Relaxed surfaces of W2Ta3Na13Se20 (Cc)

Miller indices refer to the conventional cell with roughly a = 19.0 Å, b = 10.2 Å, c = 26.0 Å, beta = 124.4°. A slab's termination, or an adsorbate's site, needn't be the most stable one. Unless it was free, the lattice is the bulk crystal's, which may come from another functional.

A (20-3) slab (52 Na, 80 Se, 12 Ta and 8 W atoms), relaxed in r2SCAN+rVV10 with the first 66 atoms held:
152
Lattice="10.1508 0 0 -5.0754 25.5193 0 0 0 29.9291" pbc="T T F"
Se 7.049 0.345 11.656
Se 1.973 15.597 11.749
Se -1.904 25.125 11.671
Se -2.041 15.027 11.754
Na 2.499 12.709 12.238
Na 2.41 22.836 12.221
Na 7.455 7.544 12.348
Na 2.705 2.535 12.35
Na -2.29 17.923 12.456
Na 0.116 10.081 12.78
W 5.055 20.285 12.794
W 0.01 5.032 12.877
Ta 5.027 10.184 12.912
Na 5.083 25.378 12.926
Ta -0.021 15.209 13.049
Ta 0.051 25.456 13.03
Na 5.011 15.253 13.081
Na 2.868 7.261 13.477
Na -2.288 22.734 13.467
Na 7.586 12.719 13.55
Na 2.315 17.892 13.582
Na 7.465 2.668 13.651
Se 4.705 12.244 14.114
Se 5.347 18.371 14.102
Se 4.82 22.171 14.137
Se 0.3 3.157 14.235
Se -0.207 6.943 14.187
Se 0.305 13.184 14.308
Se 4.766 1.877 14.397
Se 5.418 8.326 14.36
Se 0.429 23.497 14.363
Se -0.331 17.062 14.533
Se -1.836 10.338 15.396
Se 8.273 0.239 15.488
Se 1.925 9.755 15.472
Se -1.862 20.539 15.46
Se -3.087 24.99 15.543
Se 6.979 14.891 15.644
Se 3.102 15.63 15.629
Se 1.926 20.053 15.598
Se 7.117 4.793 15.727
Se 3.103 5.363 15.722
Na 2.576 2.475 16.211
Na 2.665 12.602 16.194
Na -2.705 17.82 16.323
Na 2.696 22.829 16.321
Na 7.366 7.689 16.429
W 0.021 10.051 16.767
W -0.01 20.317 16.849
Na -0.116 25.366 16.753
Na -0.007 15.144 16.899
Ta -5.027 25.469 16.885
Ta 5.096 4.975 17.021
Ta 5.025 15.222 17.003
Na 0.064 5.019 17.054
Na 7.363 12.5 17.44
Na -2.868 22.546 17.45
Na 7.64 2.485 17.523
Na 2.76 7.658 17.555
Na 2.686 17.953 17.624
Se 0.371 2.01 18.087
Se -0.271 8.137 18.075
Se 0.255 11.937 18.11
Se -0.3 18.443 18.208
Se 0.207 22.228 18.16
Se 4.771 2.95 18.281
Se 3.233 15.524 7.325
Se 6.953 4.794 7.416
Se 3.206 5.295 7.374
Se 6.959 14.969 7.448
Se -3.133 25.373 7.623
Se 8.096 0.3 7.69
Se 2.035 9.988 7.739
Se -1.977 10.434 7.681
Se 2.106 19.981 7.699
Se -1.948 20.367 7.66
Na 2.535 22.924 8.142
Na 7.779 7.548 8.409
Na 2.216 12.909 8.415
Na 2.236 2.671 8.548
W 5.067 5.048 8.718
W 5.053 15.24 8.715
Na -2.183 17.554 8.72
Ta 0.074 20.378 8.949
Ta -0.005 10.18 9.014
Ta 5.031 25.433 8.955
Na 4.937 20.245 9.118
Na 4.871 10.192 9.281
Na -2.529 22.928 9.269
Na 5.168 -0.001 9.375
Na 2.356 7.484 9.404
Na 7.783 2.624 9.524
Na 2.299 17.521 9.473
Na -2.443 12.847 9.575
Se 5.294 6.982 10.034
Se 4.738 13.32 10.041
Se 0.297 22.542 10.008
Se 4.82 3.129 10.052
Se 5.282 17.148 10.065
Se 4.777 23.306 10.093
Se -0.308 8.202 10.367
Se 0.222 12.126 10.423
Se 0.251 1.727 10.522
Se -0.154 18.624 10.571
Se -3.233 20.568 11.432
Se 1.859 5.251 11.483
Se 6.948 10.456 11.506
Se 3.133 19.992 11.529
Se 8.227 4.77 11.616
Se 3.047 9.718 11.627
Se 4.659 13.269 18.34
Se 5.399 17.204 18.302
Se 4.739 23.615 18.346
Se 5.404 6.851 18.478
Se 1.852 25.505 19.368
Se 6.997 10.277 19.529
Se 1.942 15.564 19.539
Se -1.942 25.12 19.451
Se 3.167 9.943 19.605
Se -1.963 14.861 19.567
Se 2.004 5.368 19.749
Se 8.191 4.65 19.775
Se 2.985 20.084 19.83
Se -3.107 20.602 19.8
Na 2.349 2.386 20.286
Na -2.602 17.748 20.291
Na 2.384 12.699 20.405
Na 5.115 4.786 20.54
Na 7.761 7.565 20.486
Na 5.141 15.276 20.542
Na -0.075 20.296 20.562
Na 2.865 22.914 20.615
W -0.02 25.325 20.755
W 5.1 10.172 20.893
Ta -0.019 15.358 20.937
Ta 0.037 4.984 21.137
Ta 5.046 20.142 21.124
Na 8.073 2.084 21.252
Na -2.148 12.45 21.335
Na -2.948 23.032 21.41
Na 2.278 7.798 21.46
Na 2.497 17.75 21.562
Se 4.929 1.706 22.08
Se 4.975 12.128 22.144
Se -0.328 17.442 22.097
Se 0.17 23.408 22.062
Se 5.302 18.019 22.224
Se 5.278 8.325 22.281
Se 0.41 3.027 22.437
Se 0.348 13.535 22.416
Se -0.307 6.914 22.484
Se 4.807 21.928 22.669

A (20-3) slab (52 Na, 80 Se, 12 Ta and 8 W atoms), relaxed in r2SCAN+rVV10 with the first 69 atoms held:
152
Lattice="10.1508 0 0 -5.0754 25.5193 0 0 0 30.6553" pbc="T T F"
Se -1.836 10.338 12.286
Se -1.862 20.539 12.35
Se 8.273 0.239 12.377
Se 1.925 9.755 12.362
Se -3.087 24.99 12.432
Se 6.979 14.891 12.534
Se 3.102 15.63 12.519
Se 1.926 20.053 12.488
Se 7.117 4.793 12.617
Se 3.103 5.363 12.612
Na 2.576 2.475 13.101
Na 2.665 12.602 13.084
Na -2.705 17.82 13.213
Na 2.696 22.829 13.211
Na 7.366 7.689 13.319
Na -0.116 25.366 13.643
W 0.021 10.051 13.657
W -0.01 20.317 13.739
Na -0.007 15.144 13.789
Ta -5.027 25.469 13.775
Na 0.064 5.019 13.944
Ta 5.096 4.975 13.911
Ta 5.025 15.222 13.893
Na 7.363 12.5 14.33
Na -2.868 22.546 14.339
Na 7.64 2.485 14.413
Na 2.76 7.658 14.445
Na 2.686 17.953 14.513
Se 0.371 2.01 14.977
Se -0.271 8.137 14.965
Se 0.255 11.937 15
Se 0.207 22.228 15.05
Se -0.3 18.443 15.098
Se 4.771 2.95 15.171
Se 4.647 13.263 15.226
Se 4.733 23.611 15.223
Se 5.385 17.163 15.259
Se 5.406 6.828 15.396
Se 6.911 0.104 16.259
Se 6.938 10.305 16.323
Se -1.925 25.041 16.335
Se -1.989 14.756 16.405
Se 1.877 15.524 16.35
Se 8.247 4.657 16.507
Se 1.974 5.396 16.492
Se 3.149 9.819 16.461
Se 3.034 20.078 16.59
Se -3.103 20.649 16.585
Na 2.41 2.368 17.057
Na -2.576 17.76 17.074
Na 7.78 7.586 17.186
Na 2.38 12.595 17.184
Na 2.785 22.975 17.292
Na 5.191 15.132 17.616
W -0.021 25.336 17.63
W 5.086 10.083 17.712
Ta -0.048 15.235 17.748
Na 5.083 4.91 17.762
Ta 0.051 4.988 17.866
Na -0.064 20.305 17.917
Ta 5.055 20.26 17.884
Na 7.863 2.266 18.303
Na -2.208 12.312 18.312
Na 2.511 17.77 18.386
Na -2.76 22.944 18.418
Na 2.39 7.719 18.486
Se 0.271 23.423 18.938
Se 4.82 1.703 18.973
Se -0.371 17.295 18.95
Se -0.819 25.456 7.417
Se 1.859 5.319 8.222
Se -3.198 20.531 8.227
Se 8.281 4.774 8.31
Se 3.21 20.007 8.259
Se 2.981 9.764 8.549
Se 7.026 10.162 8.517
Se -1.926 15.119 8.48
Se 2.067 15.582 8.558
Se 7.489 0.255 8.679
Na 2.545 12.69 9.006
Na 2.481 22.79 9.129
Se -2.444 25.257 9.144
Na 2.809 2.679 9.25
Na -2.23 17.928 9.394
Na 7.266 7.356 9.546
W 0.022 5.054 9.598
W 5.089 20.272 9.571
Ta 0.227 25.498 9.69
Ta 5.006 10.155 9.809
Ta 0.055 15.194 9.82
Na 0.123 10.026 9.965
Na 4.97 25.509 10.124
Na 7.608 12.698 10.151
Na 4.971 15.281 10.224
Na 2.767 7.32 10.335
Na -2.328 22.608 10.277
Na 7.546 2.717 10.44
Na 2.366 17.907 10.392
Se -0.221 6.973 10.93
Se 4.778 12.312 10.88
Se 5.344 18.356 10.908
Se 4.853 22.193 10.894
Se 0.321 3.158 10.956
Se 0.307 13.072 10.964
Se 0.376 23.468 10.996
Se 4.892 1.876 11.142
Se 5.237 8.387 11.419
Se -0.252 17.008 11.385
Se 5.363 8.114 19.008
Se 0.409 3.017 19.133
Se 4.923 11.981 19.1
Se 5.384 18.195 19.075
Se -0.37 7.103 19.164
Se 0.303 13.342 19.221
Se 4.75 22.11 19.378
Se 3.184 15.357 20.192
Se 8.234 0.014 20.327
Se 6.96 14.972 20.268
Se 6.983 4.498 20.473
Se 3.066 5.266 20.529
Se -3.183 25.199 20.451
Se 1.931 19.929 20.631
Se -2.022 20.629 20.623
Se -1.854 10.207 20.947
Na 2.565 12.6 20.919
Na 7.306 7.293 21.088
Ta -0.015 8.672 21.069
Se 2.161 9.652 21.076
Na 2.701 2.354 21.24
Na -2.362 17.689 21.158
Na 2.372 22.832 21.311
Na 5.158 9.894 21.351
Na 4.98 19.956 21.377
Na -0.227 4.669 21.481
W 5.041 15.17 21.601
W 5.031 25.468 21.725
Ta 5.04 4.956 21.881
Na -2.483 12.834 22.005
Ta -0.053 20.267 22.007
Na 2.07 17.392 22.121
Na 7.144 2.019 22.196
Na -2.32 23.051 22.309
Na 2.593 7.213 22.791
Se 0.06 1.955 22.933
Se 4.838 13.197 22.87
Se 5.161 17.074 22.937
Se -0.322 7.267 22.953
Se 5.391 6.978 23.146
Se 4.832 23.665 23.159
Se 4.675 3.107 23.315
Se -0.413 18.312 23.32
Se 0.289 22.214 23.333

A (10-2) slab (52 Na, 80 Se, 12 Ta and 8 W atoms), relaxed in r2SCAN+rVV10 with the first 72 atoms held:
152
Lattice="10.1508 0 0 0 31.5863 0 0 0 29.5284" pbc="T T F"
Se 4.804 5.28 11.703
Se 5.347 21.073 11.703
Se 0.331 4.121 12.449
Se 9.82 19.914 12.449
Se 1.862 7.72 12.472
Na 0.116 12.716 12.508
Se 8.289 23.513 12.472
Na 10.035 28.509 12.508
Ta 5.027 12.85 12.61
Na 7.586 15.463 12.59
Ta 5.124 28.643 12.61
Na 2.565 31.256 12.59
Se 8.225 7.284 12.727
Na 7.455 10.152 12.728
Se 1.926 23.077 12.727
Na 2.696 25.945 12.728
Se 9.846 0.311 13.207
Se 0.305 16.104 13.207
Se 4.705 15.145 13.256
Se 5.446 30.938 13.256
Se 7.049 3.011 13.87
W 0.01 7.854 13.872
Na 2.868 10.162 13.892
Se 3.102 18.804 13.87
W 10.14 23.647 13.872
Na 7.283 25.955 13.892
Na 2.705 5.305 13.991
Na 7.446 21.098 13.991
Se 3.172 2.299 14.071
Se 6.979 18.093 14.071
Se 5.418 11.416 14.479
Se 4.733 27.209 14.479
Se 9.944 10.033 14.66
Se 0.207 25.826 14.66
Se 8.315 13.623 14.976
Se 1.836 29.416 14.976
Na 7.485 0.222 15.178
Na 0.007 2.859 15.222
Na 7.465 5.761 15.216
Se 1.925 13.079 15.196
Na 2.665 16.015 15.178
Na 10.143 18.653 15.222
Na 2.686 21.554 15.216
Se 8.226 28.872 15.196
Ta 5.126 2.962 15.302
Ta 5.025 18.755 15.302
Se 0.3 6.382 15.659
Se 9.851 22.175 15.659
Se 4.766 5.183 16.137
Se 5.385 20.977 16.137
Na 2.788 0.437 16.41
W 0.021 13.691 16.375
Na 7.363 16.23 16.41
W 10.13 29.484 16.375
Se 3.103 8.891 16.543
Se 7.048 24.684 16.543
Na 7.366 11.32 16.641
Na 2.785 27.113 16.641
Se 7.117 8.34 16.691
Se 3.034 24.133 16.691
Se 5.504 1.401 17.086
Se 4.647 17.194 17.086
Se 9.896 0.06 17.2
Se 0.255 15.853 17.2
Se 8.273 3.872 17.605
Se 1.877 19.665 17.605
Na 2.576 6.218 17.743
Na 2.76 11.573 17.739
Na 7.575 22.011 17.743
Na 7.39 27.366 17.739
Se 1.989 3.143 17.851
Se 8.162 18.936 17.851
Se 8.233 11.745 7.504
Se 1.918 27.538 7.504
Se 2.002 10.98 7.738
Se 8.149 26.773 7.738
Se 3.274 6.584 8.462
Se 6.877 22.377 8.462
Se 7.015 6.215 8.767
Na 7.977 14.49 8.807
Se 3.136 22.008 8.767
Na 2.174 30.283 8.807
Na 7.737 9.184 8.938
Ta 0.044 11.744 8.888
Na 2.414 24.977 8.938
Ta 10.107 27.537 8.888
Na 4.545 11.643 9.122
Na 5.606 27.436 9.122
Se 0.377 13.954 9.76
Se 9.774 29.747 9.76
W 5.077 6.759 9.894
Na 2.172 9.081 9.881
W 5.074 22.552 9.894
Na 7.979 24.874 9.881
Se 8.22 2.003 10.11
Se 1.931 17.797 10.11
Se 2.097 1.449 10.231
Se 8.054 17.242 10.231
Na 2.301 4.441 10.28
Na 7.85 20.234 10.28
Se 5.212 8.976 10.65
Se 9.756 10.233 10.74
Se 4.938 24.769 10.65
Se 0.394 26.026 10.74
Se 6.836 12.775 11.047
Se 3.315 28.569 11.047
Na 7.8 4.667 11.32
Na 2.446 15.115 11.323
Na 2.35 20.461 11.32
Na 7.705 30.908 11.323
Ta 0.039 1.939 11.461
Ta 10.111 17.733 11.461
Se 3.012 12.069 11.573
Se 7.139 27.862 11.573
Na 5.121 2.095 11.801
Na 5.029 17.888 11.801
Na 0.054 8.736 17.42
Na 10.097 24.529 17.42
Ta 5.095 8.739 17.949
Ta 5.056 24.532 17.949
Se 9.884 12.138 18.123
Se 0.267 27.931 18.123
Na 4.893 3.781 18.765
Na 5.258 19.574 18.765
Na 7.626 6.46 18.94
Na 2.525 22.253 18.94
Ta 0.061 4.067 19.02
Se 5.39 10.867 18.988
Se 7.07 14.796 18.967
Ta 10.09 19.86 19.02
Se 4.761 26.66 18.988
Se 3.081 30.59 18.967
Na 7.756 1.368 19.271
Na 2.395 17.161 19.271
Se 3.294 14.333 19.366
Se 6.857 30.126 19.366
Se 0.333 6.405 19.561
Se 4.832 7 19.57
Se 9.818 22.198 19.561
Se 5.319 22.793 19.57
Na 2.124 1.452 20.313
Na 8.026 17.245 20.313
W 5.211 15.145 20.375
W 4.94 30.938 20.375
Na 7.284 12.382 20.486
Na 2.867 28.175 20.486
Se 5.133 1.625 20.921
Se 5.017 17.418 20.921
Se 9.786 2.778 20.963
Se 0.365 18.571 20.963
Se 5.592 13.969 22.304
Se 4.559 29.762 22.304

A (10-1) slab (52 Na, 80 Se, 12 Ta and 8 W atoms), relaxed in r2SCAN+rVV10 with the first 92 atoms held:
152
Lattice="10.1508 0 0 0 21.9563 0 0 0 34.6003" pbc="T T F"
Na 7.943 0.425 11.903
Na 7.283 11.403 11.903
Na 5.191 3.306 12.274
Na 10.035 14.285 12.274
Ta 10.102 3.355 12.435
Ta 5.124 14.333 12.435
Se 0.207 10.85 12.45
Se 4.868 21.828 12.45
Na 7.575 5.952 12.72
Na 7.651 16.93 12.72
Se 0.343 1.099 13.112
Se 3.034 8.288 13.108
Se 4.733 12.077 13.112
Se 2.041 19.266 13.108
Se 7.048 8.822 13.31
Se 8.178 19.8 13.31
Na 2.511 5.487 13.947
Na 2.565 16.465 13.947
Se 9.78 4.84 14.301
Se 5.446 15.818 14.301
Ta 5.055 7.989 14.38
Na 10.087 8.019 14.427
Ta 0.021 18.968 14.38
Na 5.139 18.998 14.427
Se 7 2.029 14.666
Se 8.226 13.007 14.666
Se 3.239 2.599 14.806
Se 5.38 5.646 14.822
Na 2.785 10.735 14.81
Se 1.836 13.578 14.806
Se 9.846 16.624 14.822
Na 2.29 21.713 14.81
Na 7.39 10.298 15.849
Na 7.836 21.277 15.849
W 5.096 1.836 15.981
W 10.13 12.814 15.981
Na 7.741 4.421 16.369
Se 4.745 9.18 16.435
Na 7.485 15.399 16.369
Se 0.331 20.158 16.435
Se 0.271 10.557 16.507
Se 4.804 21.535 16.507
Se 1.904 6.754 16.685
Se 3.172 17.732 16.685
Se 8.177 7.449 16.938
Se 7.049 18.427 16.938
Na 2.288 3.875 17.494
Na 2.788 14.853 17.494
Se 5.33 3.108 17.915
Na 5.068 6.535 17.947
Se 9.896 14.086 17.915
Na 0.007 17.513 17.947
Ta 10.1 6.571 18.072
Ta 5.126 17.549 18.072
Na 2.371 9.239 18.378
Na 2.705 20.217 18.378
Se 8.225 0.605 18.511
Se 7.001 11.583 18.511
Se 1.862 1.108 18.558
Se 9.722 4.262 18.606
Se 3.213 12.086 18.558
Se 5.504 15.24 18.606
Na 7.761 8.892 19.639
Na 7.465 19.87 19.639
W 0.01 0.398 19.772
W 5.065 11.376 19.772
Se 0.309 7.885 20.048
Se 4.766 18.864 20.048
Na 7.455 2.931 20.189
Se 3.087 5.228 20.245
Na 7.771 13.909 20.189
Se 1.989 16.206 20.245
Se 4.775 9.137 20.361
Se 0.3 20.115 20.361
Se 6.953 5.963 20.472
Se 8.273 16.942 20.472
Na 2.868 2.258 21.138
Na 2.208 13.237 21.138
Na 0.116 5.14 21.51
Na 4.959 16.118 21.51
Se 9.944 1.705 21.686
Ta 5.027 5.188 21.67
Se 5.282 12.683 21.686
Ta 0.048 16.166 21.67
Na 2.499 7.786 21.955
Na 2.576 18.764 21.955
Se 5.418 2.932 22.348
Se 8.11 10.122 22.343
Se 9.808 13.91 22.348
Se 7.117 21.1 22.343
Se 1.973 10.655 22.545
Se 3.103 21.633 22.545
Se 6.821 5.118 7.475
Se 8.405 16.096 7.475
Se 2.908 5.848 7.864
Se 2.167 16.826 7.864
Na 7.109 2.313 8.365
Na 8.118 13.291 8.365
Ta 4.863 4.889 8.855
Ta 0.213 15.867 8.855
Na 0.355 4.949 9.082
Se 1.773 9.872 9.136
Na 4.72 15.927 9.082
Se 3.303 20.851 9.136
Na 7.275 7.454 9.243
Na 7.951 18.432 9.243
Se 8.167 10.342 9.297
Se 7.06 21.321 9.297
Se 4.527 2.569 9.388
Se 0.548 13.547 9.388
Na 2.746 7.283 10.4
Na 2.329 18.261 10.4
W 10.073 9.631 10.468
W 5.153 20.61 10.468
Se 8.258 3.42 10.889
Se 5.328 6.091 10.906
Se 6.968 14.399 10.889
Se 9.898 17.07 10.906
Na 2.497 1.154 11.017
Se 9.836 7.348 10.954
Na 2.578 12.132 11.017
Se 5.39 18.326 10.954
Se 1.948 4.12 11.374
Se 3.127 15.098 11.374
Na 7.658 7.186 23.221
Na 5.046 10.089 23.186
Na 7.568 18.164 23.221
Na 0.029 21.067 23.186
Se 4.738 6.725 23.55
Ta 10.141 9.787 23.626
Se 0.337 17.703 23.55
Ta 5.085 20.766 23.626
Se 2.011 3.744 23.704
Se 3.064 14.723 23.704
Se 0.332 7.426 23.964
Se 4.744 18.404 23.964
Se 8.426 4.267 24.12
Se 6.8 15.245 24.12
Na 7.347 1.502 24.188
Na 7.88 12.48 24.188
Na 2.949 1.263 25.005
Na 2.126 12.241 25.005
W 0.175 3.38 25.117
W 4.9 14.359 25.117
Na 2.453 6.077 25.382
Na 2.622 17.055 25.382
Se 10.082 1.08 25.521
Se 5.144 12.058 25.521
Se 9.857 10.873 25.713
Se 5.369 21.852 25.713
Se 0.594 4.442 27.098
Se 4.482 15.42 27.098

A (11-4) slab (52 Na, 80 Se, 12 Ta and 8 W atoms), relaxed in r2SCAN+rVV10 with the first 37 atoms held:
152
Lattice="10.6964 0 0 -0.0099 35.9892 0 0 0 25.5861" pbc="T T F"
Na 6.499 21.663 10.794
Se 1.431 1.598 11.81
Se 1.285 8.812 11.783
Se 1.403 16.154 11.841
Se 1.122 23.256 11.76
Se 1.249 30.537 11.924
Se 6.218 4.879 12.046
Se 6.343 26.383 12.099
Se 6.313 12.113 12.245
Se 6.449 19.109 12.171
Na 3.496 32.615 12.248
Na 3.51 10.901 12.265
Na 3.617 18.227 12.307
Se 6.34 33.544 12.292
Na 3.508 25.128 12.43
Na 3.59 3.423 12.503
Na 9.256 32.603 12.626
Na 3.803 14.445 12.748
Na 4.146 7.326 12.819
Na 9.312 10.944 12.789
Na 3.952 28.928 12.797
Na 9.429 25.23 12.886
Na 9.757 0.554 13.12
Na 9.785 14.779 13.071
Na 9.899 7.053 13.221
Na 9.802 28.843 13.172
Se 7.123 8.406 13.321
Se 6.793 15.64 13.337
Na 9.767 21.457 13.26
Se 6.929 29.988 13.319
Se 6.855 1.267 13.369
Se 7.16 22.843 13.416
Se 1.264 34.11 13.646
Se 1.583 5.301 13.681
Se 1.316 12.616 13.7
Se 1.405 19.651 13.683
Se 1.399 26.875 13.756
Na 3.738 0.181 8.036
Se 0.774 1.096 7.975
Se 1.133 8.281 8.016
Na 8.931 14.487 8.034
Se 1.067 15.414 7.968
Se 1.094 22.761 7.958
Se 1.494 30.121 7.999
Na 3.996 14.443 8.134
Na 3.871 21.568 8.069
Na 3.541 32.291 8.056
Na 8.62 35.976 8.146
Na 3.996 7.363 8.169
Na 4.056 28.529 8.158
Se 6.313 5.345 8.274
Se 6.43 12.666 8.331
Se 6.436 26.931 8.283
Se 6.109 34.277 8.346
Se 6.119 19.847 8.363
Na 0.648 10.909 9.614
Se 8.42 16.877 9.573
Na 0.661 25.256 9.58
Na 0.473 32.369 9.695
Se 4.48 2.35 9.768
Na 0.506 3.583 9.84
Na 0.38 18.023 9.758
Se 4.624 23.884 9.797
Se 8.526 31.439 9.813
Se 8.225 2.49 9.863
Se 8.371 24.142 9.853
Se 2.645 34.306 9.945
W 6.305 3.783 9.974
Se 4.816 9.303 10.04
Se 8.612 9.872 10.003
Se 4.624 16.495 10.014
Ta 6.402 18.12 9.988
W 0.919 21.696 10.023
W 6.424 25.343 9.992
Se 4.837 30.821 10.044
Ta 0.94 0.009 10.106
W 1.058 7.238 10.077
Ta 6.529 11.027 10.101
Ta 1.175 28.949 10.113
Ta 6.481 32.572 10.097
Se 2.779 5.668 10.203
Se 2.857 12.81 10.208
Ta 1.106 14.467 10.163
Se 2.586 20.085 10.181
Se 9.574 20.651 10.23
Se 9.746 6.095 10.343
Se 9.828 27.733 10.302
Na 7.097 7.448 10.418
Se 2.885 27.305 10.382
Na 7.141 28.857 10.478
Se 9.741 13.286 10.591
Na 6.847 14.589 10.593
Se 9.549 34.928 10.652
Na 6.222 0.087 10.818
Na 6.529 3.777 14.819
Se 3.724 9.727 14.911
Na 6.454 25.323 14.883
Na 6.333 10.957 15.036
Na 6.597 18.348 14.991
Se 3.63 16.913 15.071
Se 3.696 24.064 15.089
Se 3.481 31.361 15.1
Na 6.309 32.445 15.089
Se 10.619 9.234 15.238
Se 8.584 12.974 15.326
Se 10.579 16.502 15.346
Se 10.606 23.581 15.304
Se 10.441 30.976 15.254
W 1.482 32.52 15.348
Se 10.615 2.114 15.386
Se 3.663 2.611 15.422
Ta 1.672 10.915 15.357
W 6.839 14.555 15.386
W 1.628 18.063 15.372
W 6.834 0.247 15.484
Ta 1.593 3.807 15.534
Ta 7.029 7.356 15.483
Ta 1.639 25.209 15.48
Se 8.673 27.312 15.522
Ta 6.911 28.938 15.497
Se 8.694 5.606 15.551
Se 8.601 34.74 15.569
Na 2.082 0.115 15.678
Se 4.946 6.192 15.7
Na 2.289 7.361 15.749
Se 4.826 13.461 15.729
Na 2.224 21.599 15.717
Ta 6.934 21.909 15.655
Se 4.826 27.784 15.723
Se 4.965 20.624 15.818
Se 4.897 35.03 15.76
Se 8.734 20.353 15.923
Na 1.959 14.485 16.042
Na 1.964 28.691 16.058
Se 7.165 16.095 17.076
Se 6.945 1.879 17.178
Se 7.114 30.613 17.204
Se 7.369 8.917 17.274
Na 9.451 11.107 17.268
Se 6.915 23.703 17.323
Na 9.944 7.375 17.374
Na 9.468 18.129 17.434
Se 1.645 19.09 17.44
Na 9.405 25.131 17.406
Na 9.287 32.462 17.437
Se 1.42 33.595 17.401
Na 9.378 3.494 17.454
Se 1.596 11.864 17.531
Se 1.379 5.063 17.631
Na 4.469 25.329 17.581
Na 4.3 4.213 17.686
Se 1.592 26.198 17.681
